Relaxed structures from a DFT study of these cases:
- a Si dangling bond (backed by three O) with added Cl near the interface of SiO2 on Si(110)
- a Si dangling bond (backed by three O) near the interface of SiO2 on Si(110)

They can include metastable forms and reference structures, such as a clean host or a free molecule. Learned potentials proposed many of the starting structures, and made any amorphous part.

A periodic cell (ClH5O73Si152), relaxed in r2SCAN:
231
Lattice="10.8886 0 0 0 11.5491 0 -0.1241 0.8352 31.0585" pbc="T T T"
Si 1.538 0.311 0.633
Si 7.947 2.151 0.648
Si 1.52 4.073 0.552
Si 7.964 6.092 0.638
Si 1.46 7.886 0.637
Si 2.859 6.013 0.726
Si 2.748 9.857 0.704
Si 6.635 0.209 0.833
Si 2.927 2.198 0.794
Si 6.695 4.129 0.849
Si 6.679 8.033 0.848
Si 8.072 9.924 0.794
Si 0.026 4.103 2.439
Si 9.528 6.037 2.443
Si 0.022 0.283 2.491
Si 9.513 2.184 2.45
Si 0.009 7.951 2.522
Si 9.545 9.896 2.611
Si 4.077 6.036 2.727
Si 4.002 9.878 2.699
Si 5.357 0.241 2.766
Si 4.076 2.207 2.804
Si 5.419 4.121 2.783
Si 5.389 7.991 2.777
Si 1.301 0.273 4.505
Si 8.191 2.185 4.457
Si 1.294 4.119 4.474
Si 8.2 6.038 4.454
Si 1.302 7.958 4.516
Si 6.827 0.259 4.577
Si 2.644 2.199 4.619
Si 6.849 4.116 4.599
Si 2.657 6.037 4.574
Si 6.837 7.963 4.597
Si 2.642 9.889 4.581
Si 8.192 9.89 4.553
Si 9.506 2.187 6.421
Si 10.855 4.118 6.423
Si 9.505 6.044 6.424
Si -0.026 0.267 6.453
Si 5.43 0.267 6.476
Si 4.064 2.195 6.493
Si 5.44 4.116 6.487
Si 4.065 6.036 6.467
Si -0.026 7.962 6.462
Si 5.432 7.962 6.489
Si 4.061 9.889 6.469
Si 9.514 9.889 6.487
Si 1.351 0.266 8.375
Si 6.778 0.266 8.4
Si 2.708 2.194 8.406
Si 8.14 2.191 8.351
Si 1.343 4.117 8.351
Si 6.783 4.116 8.408
Si 2.711 6.039 8.388
Si 8.137 6.045 8.354
Si 1.352 7.963 8.381
Si 6.776 7.966 8.418
Si 2.712 9.889 8.402
Si 8.138 9.89 8.396
Si 4.06 2.192 10.329
Si 9.509 2.189 10.27
Si -0.025 4.12 10.272
Si 5.422 4.117 10.328
Si 4.064 6.043 10.314
Si 9.506 6.047 10.272
Si -0.012 7.966 10.308
Si 5.424 7.969 10.348
Si 4.061 9.889 10.339
Si 9.514 9.888 10.305
Si -0.017 11.814 10.298
Si 5.419 11.815 10.321
Si 2.682 2.192 12.233
Si 8.145 2.188 12.193
Si 1.333 4.126 12.2
Si 6.792 4.12 12.238
Si 2.701 6.047 12.226
Si 8.149 6.049 12.199
Si 8.163 9.89 12.231
Si 1.332 11.81 12.236
Si 6.792 11.804 12.229
Si 1.338 7.97 12.251
Si 6.79 7.979 12.274
Si 2.7 9.893 12.268
Si 4.073 2.178 14.126
Si 9.521 2.186 14.094
Si -0.026 4.118 14.119
Si 4.088 6.064 14.128
Si 9.501 6.056 14.118
Si 5.42 11.816 14.142
Si 5.415 4.107 14.152
Si -0.018 7.971 14.187
Si 5.421 7.991 14.209
Si 4.039 9.899 14.22
Si 9.502 9.887 14.167
Si -0.019 11.811 14.168
Si 1.462 4.101 15.946
Si 8.206 2.193 16.021
Si 2.719 6.061 16.019
Si 8.068 6.05 15.98
Si 8.082 9.904 16.049
Si 2.775 2.162 16.068
Si 6.781 4.091 16.063
Si 1.328 11.846 16.111
Si 6.78 11.848 16.055
Si 1.306 7.963 16.151
Si 6.707 7.989 16.195
Si 2.673 9.895 16.175
Si 0.164 4.187 17.835
Si 9.499 5.938 17.793
Si 9.631 2.321 17.917
Si 9.428 9.96 17.947
Si 4.12 2.182 18.017
Si 5.453 4.113 18.024
Si 4.025 5.989 17.961
Si 10.684 7.957 17.996
Si -0.041 11.819 18.05
Si 5.454 11.794 18
Si 5.28 7.941 18.161
Si 3.985 9.974 18.168
O 8.576 2.76 19.111
O 8.586 5.519 19.112
H 3.21 2.183 19.203
O 0.988 4.332 19.272
O 3.062 5.974 19.295
O 8.541 10.083 19.339
O 6.434 11.704 19.322
O 6.369 4.141 19.406
O 0.855 11.609 19.421
O 6.066 7.666 19.605
O 3.122 10.282 19.555
Si 7.96 4.142 19.7
Si 1.883 5.333 20.185
Si 7.447 10.849 20.242
Si 0.262 7.913 20.286
Si 1.759 10.65 20.371
O 1.003 6.549 20.784
O 1.046 9.253 20.758
H 9.82 7.942 20.921
Si 6.104 8.196 21.126
O 6.683 9.705 21.095
O 8.338 4.119 21.245
O 8.116 11.905 21.267
O 2.502 4.502 21.408
O 4.631 8.27 21.813
O 1.947 11.424 21.769
O 6.966 7.204 22.097
O 3.096 2.083 22.306
O 4.957 3.964 22.294
Si 3.362 3.67 22.46
Si 8.758 4.598 22.709
Si 7.726 0.836 22.765
O 6.619 2.006 22.771
O 9.195 6.164 22.794
Si 2.106 0.974 22.943
O 9.997 3.725 23.239
Si 6.092 3.423 23.333
Si 8.093 7.255 23.279
O 0.735 1.681 23.44
Si 4.453 8.354 23.422
O 9.053 1.284 23.542
O 8.428 8.843 23.455
O 7.061 11.136 23.506
O 7.381 4.377 23.556
O 3.22 9.296 23.828
Si 10.232 2.292 23.964
O 2.92 4.03 23.987
O 4.1 6.866 23.982
O 5.829 8.929 24.081
Si 7.249 9.714 24.188
O 2.763 11.822 24.254
H 0.488 9.28 24.663
O 5.337 3.337 24.77
O 7.794 6.822 24.831
O 0.888 10.135 24.828
Si 2.494 10.334 24.839
Si 3.87 3.787 25.284
Si 3.522 6.658 25.487
O 1.917 6.916 25.546
O 10.134 2.539 25.57
O 7.635 9.955 25.744
O 10.237 7.173 25.924
Cl 6.038 0.907 26.132
O 9.057 4.881 26.134
O 3.916 5.204 26.061
Si 8.771 6.472 26.079
O 3.269 2.656 26.247
O 3.098 10.149 26.344
O 4.245 7.761 26.389
Si 9.483 3.442 26.746
Si 0.775 7.052 26.683
Si 6.75 10.722 26.86
Si 4.079 9.157 27.165
O 5.526 9.812 27.29
O 8.171 2.793 27.445
O 8.079 7.052 27.418
O 1.414 1.325 27.567
O 1.042 8.362 27.583
Si 2.686 2.305 27.699
O 0.872 5.821 27.702
O 10.523 3.604 27.978
O 7.573 10.988 28.205
O 2.223 3.675 28.439
O 9.935 12.068 28.381
O 9.738 9.461 28.485
O 3.773 1.523 28.61
Si 0.832 4.488 28.593
O 7.461 4.953 28.745
O 3.725 8.746 28.696
Si 7.496 3.353 28.805
Si 7.406 6.55 28.793
Si 0.419 9.198 28.807
Si 0.614 12.141 28.756
O 5.959 2.887 28.901
O 5.872 7.07 28.885
O 1.178 10.627 28.908
Si 9.002 10.846 28.89
Si 4.823 2.082 29.701
Si 4.728 7.911 29.672
O 8.342 2.893 30.122
O 8.283 7.031 30.084
O 0.756 1.349 30.181
O 0.596 4.849 30.153
O 0.55 8.485 30.251
O 5.533 0.9 30.547
O 3.796 6.89 30.512
O 8.879 10.884 30.496
O 5.493 8.957 30.639
H 3.572 10.713 30.627
O 4.007 3.043 30.715
H 5.615 5.004 30.775

A periodic cell (ClH5O73Si152), relaxed in HSE06:
231
Lattice="10.8886 0 0 0 11.5491 0 -0.1241 0.8352 31.0585" pbc="T T T"
Si 1.522 4.075 0.566
Si 1.538 0.31 0.668
Si 7.943 2.161 0.68
Si 2.86 6.019 0.739
Si 7.959 6.097 0.659
Si 1.459 7.89 0.672
Si 2.747 9.858 0.745
Si 2.925 2.2 0.819
Si 8.058 9.931 0.815
Si 6.628 0.221 0.86
Si 6.691 4.136 0.879
Si 6.672 8.036 0.872
Si 0.017 0.289 2.516
Si 9.511 2.192 2.475
Si 0.023 4.11 2.452
Si 9.524 6.041 2.462
Si 0.001 7.956 2.546
Si 9.541 9.901 2.625
Si 4.075 6.038 2.743
Si 4.002 9.882 2.731
Si 5.353 0.247 2.792
Si 4.076 2.212 2.826
Si 5.417 4.126 2.811
Si 5.384 7.993 2.799
Si 1.299 0.278 4.523
Si 8.189 2.191 4.477
Si 1.289 4.125 4.485
Si 8.198 6.042 4.469
Si 1.299 7.963 4.533
Si 6.828 0.265 4.595
Si 2.638 2.205 4.634
Si 6.85 4.122 4.62
Si 2.652 6.042 4.585
Si 6.837 7.967 4.613
Si 2.636 9.894 4.604
Si 8.189 9.895 4.565
Si 9.505 2.193 6.434
Si 10.852 4.124 6.433
Si 9.504 6.049 6.435
Si 5.427 0.273 6.487
Si 10.859 0.273 6.466
Si 4.062 2.201 6.502
Si 5.435 4.121 6.499
Si 4.062 6.041 6.475
Si 5.429 7.967 6.5
Si 10.86 7.967 6.474
Si 4.061 9.894 6.483
Si 9.513 9.894 6.497
Si 1.351 0.271 8.381
Si 6.777 0.271 8.406
Si 2.705 2.199 8.411
Si 8.136 2.196 8.358
Si 1.343 4.122 8.355
Si 6.781 4.122 8.415
Si 2.708 6.044 8.393
Si 8.134 6.05 8.359
Si 1.351 7.969 8.387
Si 6.774 7.971 8.425
Si 2.71 9.894 8.411
Si 8.134 9.895 8.401
Si 4.059 2.197 10.328
Si 9.508 2.194 10.271
Si -0.027 4.126 10.271
Si 5.419 4.122 10.329
Si 4.064 6.048 10.315
Si 9.505 6.052 10.271
Si -0.014 7.971 10.309
Si 4.061 9.894 10.342
Si 9.513 9.892 10.305
Si -0.02 11.818 10.299
Si 5.417 11.82 10.323
Si 5.422 7.973 10.351
Si 2.678 2.196 12.227
Si 8.143 2.192 12.188
Si 1.332 4.131 12.195
Si 6.792 4.125 12.233
Si 2.698 6.052 12.223
Si 8.148 6.054 12.194
Si 1.337 7.975 12.246
Si 8.161 9.894 12.227
Si 1.332 11.812 12.23
Si 6.793 11.808 12.225
Si 6.79 7.983 12.272
Si 2.699 9.897 12.266
Si 4.073 2.181 14.111
Si 9.523 2.189 14.083
Si -0.027 4.122 14.111
Si 5.411 4.112 14.139
Si 4.088 6.069 14.12
Si 9.502 6.06 14.107
Si 5.419 11.819 14.133
Si -0.018 7.975 14.178
Si 5.42 7.995 14.203
Si 4.039 9.901 14.213
Si 9.502 9.889 14.159
Si -0.021 11.814 14.157
Si 1.467 4.104 15.929
Si 8.207 2.195 16.005
Si 6.787 4.092 16.037
Si 2.719 6.065 16.01
Si 8.065 6.055 15.961
Si 8.078 9.906 16.037
Si 6.781 11.851 16.04
Si 2.778 2.163 16.05
Si 1.303 7.965 16.14
Si 1.332 11.848 16.092
Si 6.703 7.99 16.188
Si 2.67 9.896 16.162
Si 0.169 4.192 17.815
Si 9.498 5.938 17.769
Si 9.638 2.326 17.893
Si 4.032 5.979 17.946
Si 9.425 9.969 17.931
Si 4.128 2.182 17.991
Si 5.464 4.108 17.993
Si 10.673 7.96 17.976
Si -0.038 11.824 18.025
Si 5.454 11.792 17.983
Si 5.272 7.94 18.155
Si 3.979 9.978 18.153
O 8.596 2.76 19.096
O 8.59 5.511 19.084
H 3.223 2.192 19.176
O 0.986 4.338 19.252
O 3.085 5.933 19.286
O 8.549 10.107 19.325
O 6.425 11.693 19.307
O 6.381 4.128 19.369
O 0.855 11.617 19.394
O 3.118 10.299 19.536
O 6.052 7.669 19.598
Si 7.968 4.137 19.674
Si 1.887 5.325 20.169
Si 7.444 10.851 20.229
Si 0.269 7.915 20.26
Si 1.752 10.659 20.347
O 1.025 6.559 20.749
O 1.047 9.259 20.718
H 9.837 7.934 20.913
Si 6.109 8.194 21.12
O 6.693 9.697 21.074
O 8.333 4.123 21.222
O 8.094 11.909 21.262
O 2.475 4.498 21.408
O 4.641 8.267 21.814
O 1.915 11.425 21.752
O 6.972 7.207 22.091
O 3.045 2.079 22.3
O 4.923 3.936 22.284
Si 3.328 3.659 22.458
Si 8.73 4.59 22.692
Si 7.702 0.824 22.762
O 6.6 1.997 22.774
O 9.18 6.15 22.788
Si 2.064 0.965 22.935
O 9.951 3.703 23.237
Si 6.063 3.412 23.32
Si 8.091 7.248 23.28
O 0.693 1.665 23.44
Si 4.46 8.352 23.419
O 7.343 4.381 23.52
O 8.43 8.833 23.453
O 7.038 11.117 23.488
O 9.022 1.264 23.553
O 3.241 9.312 23.815
Si 10.196 2.279 23.969
O 2.902 4.021 23.986
O 4.08 6.876 23.986
O 5.84 8.904 24.081
Si 7.25 9.704 24.18
O 2.726 11.815 24.242
H 0.511 9.233 24.635
O 5.317 3.332 24.76
O 7.811 6.818 24.835
O 0.892 10.091 24.814
Si 2.491 10.324 24.828
Si 3.854 3.785 25.28
Si 3.516 6.664 25.492
O 10.103 2.537 25.573
O 1.915 6.927 25.572
O 7.643 9.961 25.727
O 3.908 5.205 26.047
O 10.239 7.16 25.956
Cl 6.086 0.928 26.133
O 9.045 4.878 26.148
Si 8.77 6.468 26.095
O 3.257 2.663 26.254
O 3.097 10.137 26.33
O 4.25 7.758 26.395
Si 0.776 7.054 26.712
Si 9.479 3.445 26.759
Si 6.767 10.73 26.846
Si 4.09 9.162 27.155
O 5.528 9.835 27.255
O 8.073 7.043 27.432
O 8.18 2.804 27.485
O 1.427 1.321 27.607
O 1.035 8.359 27.618
Si 2.693 2.309 27.713
O 0.888 5.826 27.727
O 10.538 3.614 27.971
O 7.59 10.975 28.191
O 2.228 3.678 28.448
O 9.946 12.06 28.415
O 9.743 9.459 28.525
O 3.795 1.544 28.615
Si 0.84 4.489 28.605
O 3.753 8.767 28.692
Si 7.504 3.366 28.842
O 7.456 4.961 28.776
Si 7.405 6.555 28.813
Si 0.422 9.197 28.841
Si 0.623 12.134 28.789
O 5.972 2.896 28.943
O 5.875 7.079 28.905
O 1.184 10.622 28.936
Si 9.002 10.844 28.909
Si 4.825 2.093 29.725
Si 4.73 7.924 29.683
O 8.275 7.033 30.107
O 0.762 1.333 30.215
O 8.348 2.916 30.16
O 0.606 4.839 30.166
O 0.555 8.495 30.287
O 3.782 6.916 30.518
O 8.841 10.889 30.507
O 5.526 0.913 30.578
O 3.996 3.043 30.735
O 5.492 8.957 30.661
H 3.572 10.713 30.669
H 5.605 5.008 30.81
